Relaxed crystal structures

ScHfGaGe3 (Amm2), relaxed in r2SCAN:
{"group": "Amm2", "cell": {"a": 3.775, "b": 3.836, "c": 14.852}, "sites": [["Sc", "2a", 0, 0, 0], ["Hf", "2b", 0.5, 0, 0.2001], ["Ga", "2a", 0, 0, 0.3497], ["Ge", "2a", 0, 0, 0.6617], ["Ge", "2b", 0.5, 0, 0.5396], ["Ge", "2b", 0.5, 0, 0.8488]]}

Sc2HfN3 (Immm), relaxed in PBEsol:
{"group": "Immm", "cell": {"a": 3.165, "b": 9.497, "c": 4.465}, "sites": [["Hf", "2a", 0, 0, 0], ["Sc", "4g", 0, 0.3323, 0], ["N", "2c", 0.5, 0.5, 0], ["N", "4h", 0, 0.3361, 0.5]]}
